Relaxed structures from a DFT study of CH3CH2CH2CH2 adsorbed on Al-terminated RuAl(100)

They can include metastable forms and reference structures, such as a clean host or a free molecule. Learned potentials proposed many of the starting structures, and made any amorphous part.

A slab (Al48C4H9Ru36), relaxed in rev-vdW-DF2 with the first 48 atoms held:
97
Lattice="10.7907 0 0 -4.1503 9.9606 0 0 0 27.5" pbc="T T F"
Al 0 0 6
Al 4.15 0.83 6
Al 8.3 1.66 6
Al 1.66 2.49 6
Al 5.81 3.32 6
Al -0.83 4.15 6
Al 3.32 4.98 6
Al 7.471 5.81 6
Al 0.83 6.64 6
Al 4.98 7.471 6
Al -1.66 8.3 6
Al 2.49 9.131 6
Ru 2.075 0.415 7.496
Ru 6.225 1.245 7.496
Ru -0.415 2.075 7.496
Ru 3.735 2.905 7.496
Ru 7.886 3.735 7.496
Ru 1.245 4.565 7.496
Ru 5.395 5.395 7.496
Ru -1.245 6.225 7.496
Ru 2.905 7.056 7.496
Ru 7.055 7.886 7.496
Ru 0.415 8.716 7.496
Ru 4.565 9.546 7.496
Al 0 0 8.993
Al 4.15 0.83 8.993
Al 8.3 1.66 8.993
Al 1.66 2.49 8.993
Al 5.81 3.32 8.993
Al -0.83 4.15 8.993
Al 3.32 4.98 8.993
Al 7.471 5.81 8.993
Al 0.83 6.64 8.993
Al 4.98 7.471 8.993
Al -1.66 8.3 8.993
Al 2.49 9.131 8.993
Ru 2.075 0.415 10.489
Ru 6.225 1.245 10.489
Ru -0.415 2.075 10.489
Ru 3.735 2.905 10.489
Ru 7.886 3.735 10.489
Ru 1.245 4.565 10.489
Ru 5.395 5.395 10.489
Ru -1.245 6.225 10.489
Ru 2.905 7.056 10.489
Ru 7.055 7.886 10.489
Ru 0.415 8.716 10.489
Ru 4.565 9.546 10.489
Al 4.15 0.821 11.972
Al 8.301 1.66 11.966
Al 1.659 2.502 11.973
Al 5.809 3.32 11.967
Al -0.826 4.155 11.973
Al 3.32 4.979 11.973
Al 7.481 5.814 11.973
Al 0.829 6.639 11.991
Al 4.971 7.467 11.972
Al -1.661 8.3 11.973
Al 2.488 9.127 11.972
Al -4.15 9.959 11.967
Ru 2.069 0.424 13.527
Ru 6.228 1.245 13.524
Ru -0.417 2.075 13.524
Ru 3.739 2.897 13.53
Ru 7.886 3.733 13.523
Ru 1.242 4.59 13.541
Ru 5.406 5.393 13.526
Ru -1.221 6.231 13.542
Ru 2.881 7.049 13.533
Ru 7.047 7.886 13.53
Ru 0.419 8.693 13.533
Ru 4.564 9.548 13.526
Al 10.787 0 14.796
Al 4.155 0.802 14.787
Al 8.3 1.659 14.796
Al 1.655 2.515 14.789
Al 5.812 3.318 14.796
Al -0.827 4.155 14.792
Al 3.322 4.984 14.786
Al 7.495 5.815 14.789
Al 4.953 7.464 14.783
Al -1.658 8.305 14.783
Al 2.486 9.126 14.795
Al 0.832 6.646 15.089
H 2.004 8.697 17.015
C 0.872 6.838 17.108
H -0.115 7.232 17.421
H 2.96 7.289 17.489
H 0.965 5.844 17.584
C 1.967 7.757 17.636
H 7.107 0.116 18.871
C 1.838 8.219 19.089
H 0.855 8.705 19.221
H 3.943 8.697 19.402
C 2.955 9.174 19.505
H 1.832 7.33 19.744
H 2.848 9.501 20.549

A slab (Al48C4H9Ru36), relaxed in rev-vdW-DF2 with the first 48 atoms held:
97
Lattice="10.7907 0 0 -4.1503 9.9606 0 0 0 27.5" pbc="T T F"
Al 0 0 6
Al 4.15 0.83 6
Al 8.3 1.66 6
Al 1.66 2.49 6
Al 5.81 3.32 6
Al -0.83 4.15 6
Al 3.32 4.98 6
Al 7.471 5.81 6
Al 0.83 6.64 6
Al 4.98 7.471 6
Al -1.66 8.3 6
Al 2.49 9.131 6
Ru 2.075 0.415 7.496
Ru 6.225 1.245 7.496
Ru -0.415 2.075 7.496
Ru 3.735 2.905 7.496
Ru 7.886 3.735 7.496
Ru 1.245 4.565 7.496
Ru 5.395 5.395 7.496
Ru -1.245 6.225 7.496
Ru 2.905 7.056 7.496
Ru 7.055 7.886 7.496
Ru 0.415 8.716 7.496
Ru 4.565 9.546 7.496
Al 0 0 8.993
Al 4.15 0.83 8.993
Al 8.3 1.66 8.993
Al 1.66 2.49 8.993
Al 5.81 3.32 8.993
Al -0.83 4.15 8.993
Al 3.32 4.98 8.993
Al 7.471 5.81 8.993
Al 0.83 6.64 8.993
Al 4.98 7.471 8.993
Al -1.66 8.3 8.993
Al 2.49 9.131 8.993
Ru 2.075 0.415 10.489
Ru 6.225 1.245 10.489
Ru -0.415 2.075 10.489
Ru 3.735 2.905 10.489
Ru 7.886 3.735 10.489
Ru 1.245 4.565 10.489
Ru 5.395 5.395 10.489
Ru -1.245 6.225 10.489
Ru 2.905 7.056 10.489
Ru 7.055 7.886 10.489
Ru 0.415 8.716 10.489
Ru 4.565 9.546 10.489
Al 0.002 0.004 11.972
Al 4.151 0.831 11.973
Al 8.309 1.663 11.972
Al 1.662 2.491 11.991
Al 5.799 3.316 11.973
Al -0.83 4.152 11.972
Al 3.317 4.975 11.973
Al 7.472 5.811 11.967
Al 0.831 6.629 11.973
Al 4.98 7.471 11.966
Al -1.66 8.31 11.972
Al 2.49 9.132 11.967
Ru 2.071 0.437 13.533
Ru 6.234 1.244 13.529
Ru -0.391 2.082 13.532
Ru 3.711 2.899 13.542
Ru 7.875 3.737 13.526
Ru 1.248 4.541 13.54
Ru 5.395 5.397 13.523
Ru -1.249 6.233 13.53
Ru 2.907 7.056 13.524
Ru 7.053 7.885 13.524
Ru 0.421 8.706 13.527
Ru 4.567 9.544 13.525
Al 0.003 0.005 14.795
Al 4.148 0.826 14.783
Al 8.328 1.666 14.783
Al 5.786 3.315 14.789
Al -0.832 4.147 14.786
Al 3.317 4.975 14.792
Al 7.469 5.813 14.796
Al 0.835 6.615 14.789
Al 4.981 7.471 14.796
Al -1.665 8.329 14.787
Al 2.494 9.13 14.796
Al 1.658 2.485 15.089
H 0.474 0.445 17.031
C 1.616 2.298 17.107
H 2.599 1.896 17.423
H -0.478 1.865 17.474
C 0.51 1.393 17.638
H 1.533 3.296 17.578
H 6.126 9.067 18.913
C 0.622 0.957 19.1
H 1.598 0.463 19.25
H 9.3 0.508 19.401
C 10.281 0.023 19.525
H 0.633 1.858 19.738
H 6.223 9.681 20.579

A slab (Al48C4H9Ru36), relaxed in rev-vdW-DF2 with the first 48 atoms held:
97
Lattice="10.7907 0 0 -4.1503 9.9606 0 0 0 27.5" pbc="T T F"
Al 0 0 6
Al 4.15 0.83 6
Al 8.3 1.66 6
Al 1.66 2.49 6
Al 5.81 3.32 6
Al -0.83 4.15 6
Al 3.32 4.98 6
Al 7.471 5.81 6
Al 0.83 6.64 6
Al 4.98 7.471 6
Al -1.66 8.3 6
Al 2.49 9.131 6
Ru 2.075 0.415 7.496
Ru 6.225 1.245 7.496
Ru -0.415 2.075 7.496
Ru 3.735 2.905 7.496
Ru 7.886 3.735 7.496
Ru 1.245 4.565 7.496
Ru 5.395 5.395 7.496
Ru -1.245 6.225 7.496
Ru 2.905 7.056 7.496
Ru 7.055 7.886 7.496
Ru 0.415 8.716 7.496
Ru 4.565 9.546 7.496
Al 0 0 8.993
Al 4.15 0.83 8.993
Al 8.3 1.66 8.993
Al 1.66 2.49 8.993
Al 5.81 3.32 8.993
Al -0.83 4.15 8.993
Al 3.32 4.98 8.993
Al 7.471 5.81 8.993
Al 0.83 6.64 8.993
Al 4.98 7.471 8.993
Al -1.66 8.3 8.993
Al 2.49 9.131 8.993
Ru 2.075 0.415 10.489
Ru 6.225 1.245 10.489
Ru -0.415 2.075 10.489
Ru 3.735 2.905 10.489
Ru 7.886 3.735 10.489
Ru 1.245 4.565 10.489
Ru 5.395 5.395 10.489
Ru -1.245 6.225 10.489
Ru 2.905 7.056 10.489
Ru 7.055 7.886 10.489
Ru 0.415 8.716 10.489
Ru 4.565 9.546 10.489
Al 10.789 -0.001 11.991
Al 4.141 0.827 11.972
Al 8.3 1.659 11.972
Al 1.658 2.486 11.972
Al 5.81 3.319 11.967
Al -0.83 4.141 11.972
Al 3.32 4.98 11.966
Al 7.47 5.822 11.973
Al 0.829 6.64 11.967
Al 4.984 7.475 11.973
Al -1.66 8.299 11.973
Al 2.501 9.135 11.973
Ru 2.051 0.409 13.533
Ru 6.217 1.246 13.529
Ru -0.411 2.053 13.533
Ru 3.733 2.907 13.526
Ru 7.879 3.745 13.527
Ru 1.247 4.566 13.524
Ru 5.394 5.395 13.524
Ru -1.241 6.218 13.53
Ru 2.906 7.054 13.523
Ru 7.053 7.91 13.541
Ru 0.425 8.713 13.526
Ru 4.589 9.552 13.542
Al 4.123 0.824 14.783
Al 8.303 1.664 14.783
Al 1.656 2.486 14.795
Al 5.806 3.321 14.796
Al -0.825 4.122 14.787
Al 3.32 4.98 14.796
Al 7.466 5.836 14.789
Al 0.832 6.638 14.796
Al 4.983 7.476 14.792
Al -1.658 8.304 14.786
Al 2.515 9.136 14.789
Al 0.001 0.005 15.089
H 1.163 2.061 17.018
C 0.039 0.198 17.107
H 9.84 0.588 17.42
H 2.125 0.656 17.49
C 1.13 1.12 17.637
H 6.775 9.164 17.583
H 2.11 3.442 18.884
C 0.998 1.579 19.09
H 0.014 2.062 19.223
H 3.101 2.062 19.404
C 2.112 2.535 19.511
H 0.993 0.688 19.743
H 2.006 2.854 20.558

A slab (Al48C4H9Ru36), relaxed in rev-vdW-DF2 with the first 48 atoms held:
97
Lattice="10.7907 0 0 -4.1503 9.9606 0 0 0 27.5" pbc="T T F"
Al 0 0 6
Al 4.15 0.83 6
Al 8.3 1.66 6
Al 1.66 2.49 6
Al 5.81 3.32 6
Al -0.83 4.15 6
Al 3.32 4.98 6
Al 7.471 5.81 6
Al 0.83 6.64 6
Al 4.98 7.471 6
Al -1.66 8.3 6
Al 2.49 9.131 6
Ru 2.075 0.415 7.496
Ru 6.225 1.245 7.496
Ru -0.415 2.075 7.496
Ru 3.735 2.905 7.496
Ru 7.886 3.735 7.496
Ru 1.245 4.565 7.496
Ru 5.395 5.395 7.496
Ru -1.245 6.225 7.496
Ru 2.905 7.056 7.496
Ru 7.055 7.886 7.496
Ru 0.415 8.716 7.496
Ru 4.565 9.546 7.496
Al 0 0 8.993
Al 4.15 0.83 8.993
Al 8.3 1.66 8.993
Al 1.66 2.49 8.993
Al 5.81 3.32 8.993
Al -0.83 4.15 8.993
Al 3.32 4.98 8.993
Al 7.471 5.81 8.993
Al 0.83 6.64 8.993
Al 4.98 7.471 8.993
Al -1.66 8.3 8.993
Al 2.49 9.131 8.993
Ru 2.075 0.415 10.489
Ru 6.225 1.245 10.489
Ru -0.415 2.075 10.489
Ru 3.735 2.905 10.489
Ru 7.886 3.735 10.489
Ru 1.245 4.565 10.489
Ru 5.395 5.395 10.489
Ru -1.245 6.225 10.489
Ru 2.905 7.056 10.489
Ru 7.055 7.886 10.489
Ru 0.415 8.716 10.489
Ru 4.565 9.546 10.489
Al 0.003 0.005 11.972
Al 4.151 0.83 11.972
Al 8.311 1.663 11.973
Al 1.658 2.49 11.992
Al 5.8 3.316 11.971
Al -0.828 4.15 11.973
Al 3.316 4.976 11.972
Al 7.473 5.81 11.966
Al 0.831 6.63 11.975
Al 4.979 7.471 11.965
Al -1.659 8.311 11.973
Al 2.488 9.13 11.968
Ru 2.073 0.439 13.535
Ru 6.234 1.244 13.529
Ru -0.392 2.081 13.543
Ru 3.709 2.898 13.536
Ru 7.877 3.737 13.525
Ru 1.25 4.541 13.541
Ru 5.396 5.399 13.519
Ru -1.25 6.234 13.53
Ru 2.908 7.056 13.526
Ru 7.054 7.884 13.522
Ru 0.419 8.708 13.533
Ru 4.565 9.543 13.522
Al 0.004 0.004 14.787
Al 4.149 0.832 14.786
Al 8.323 1.665 14.788
Al 5.785 3.317 14.778
Al -0.833 4.152 14.784
Al 3.321 4.972 14.794
Al 7.467 5.81 14.796
Al 0.836 6.613 14.79
Al 4.981 7.47 14.795
Al -1.666 8.328 14.789
Al 2.492 9.132 14.798
Al 1.659 2.483 15.101
H 4.057 1.521 17.092
C 1.588 2.597 17.128
H 3.277 3.979 17.232
H 0.72 3.244 17.357
H 1.335 1.606 17.553
H 5.661 3.357 17.724
C 2.835 3.144 17.829
C 3.918 2.089 18.042
C 5.263 2.655 18.48
H 6.014 1.866 18.63
H 3.557 1.34 18.768
H 2.598 3.598 18.811
H 5.167 3.219 19.421

A slab (Al48C4H9Ru36), relaxed in rev-vdW-DF2 with the first 48 atoms held:
97
Lattice="10.7907 0 0 -4.1503 9.9606 0 0 0 27.5" pbc="T T F"
Al 0 0 6
Al 4.15 0.83 6
Al 8.3 1.66 6
Al 1.66 2.49 6
Al 5.81 3.32 6
Al -0.83 4.15 6
Al 3.32 4.98 6
Al 7.471 5.81 6
Al 0.83 6.64 6
Al 4.98 7.471 6
Al -1.66 8.3 6
Al 2.49 9.131 6
Ru 2.075 0.415 7.496
Ru 6.225 1.245 7.496
Ru -0.415 2.075 7.496
Ru 3.735 2.905 7.496
Ru 7.886 3.735 7.496
Ru 1.245 4.565 7.496
Ru 5.395 5.395 7.496
Ru -1.245 6.225 7.496
Ru 2.905 7.056 7.496
Ru 7.055 7.886 7.496
Ru 0.415 8.716 7.496
Ru 4.565 9.546 7.496
Al 0 0 8.993
Al 4.15 0.83 8.993
Al 8.3 1.66 8.993
Al 1.66 2.49 8.993
Al 5.81 3.32 8.993
Al -0.83 4.15 8.993
Al 3.32 4.98 8.993
Al 7.471 5.81 8.993
Al 0.83 6.64 8.993
Al 4.98 7.471 8.993
Al -1.66 8.3 8.993
Al 2.49 9.131 8.993
Ru 2.075 0.415 10.489
Ru 6.225 1.245 10.489
Ru -0.415 2.075 10.489
Ru 3.735 2.905 10.489
Ru 7.886 3.735 10.489
Ru 1.245 4.565 10.489
Ru 5.395 5.395 10.489
Ru -1.245 6.225 10.489
Ru 2.905 7.056 10.489
Ru 7.055 7.886 10.489
Ru 0.415 8.716 10.489
Ru 4.565 9.546 10.489
Al 4.151 0.821 11.972
Al 8.3 1.66 11.966
Al 1.659 2.502 11.973
Al 5.809 3.32 11.967
Al -0.827 4.155 11.973
Al 3.32 4.98 11.973
Al 7.481 5.814 11.973
Al 0.83 6.639 11.991
Al 4.972 7.467 11.972
Al -1.661 8.3 11.973
Al 2.487 9.127 11.972
Al -4.15 9.959 11.967
Ru 2.069 0.424 13.526
Ru 6.228 1.244 13.526
Ru -0.417 2.075 13.523
Ru 3.739 2.898 13.53
Ru 7.886 3.734 13.524
Ru 1.241 4.59 13.542
Ru 5.406 5.393 13.527
Ru -1.222 6.232 13.54
Ru 2.883 7.051 13.534
Ru 7.047 7.886 13.53
Ru 0.418 8.691 13.533
Ru 4.564 9.547 13.524
Al 10.788 0.001 14.796
Al 4.155 0.802 14.783
Al 8.3 1.66 14.796
Al 1.655 2.515 14.789
Al 5.812 3.317 14.796
Al -0.827 4.155 14.791
Al 3.323 4.984 14.783
Al 7.496 5.816 14.789
Al 4.952 7.464 14.787
Al -1.658 8.304 14.786
Al 2.487 9.125 14.796
Al 0.833 6.643 15.089
H 2.268 8.511 17.032
C 0.988 6.75 17.108
H 1.732 5.991 17.423
H 0.595 8.85 17.487
H 0.033 6.449 17.578
C 1.408 8.114 17.642
H 3.141 9.926 18.908
C 1.865 8.17 19.101
H 2.693 7.453 19.242
H 5.63 0.331 19.422
C 2.304 9.568 19.53
H 1.04 7.815 19.743
H 2.634 9.591 20.579
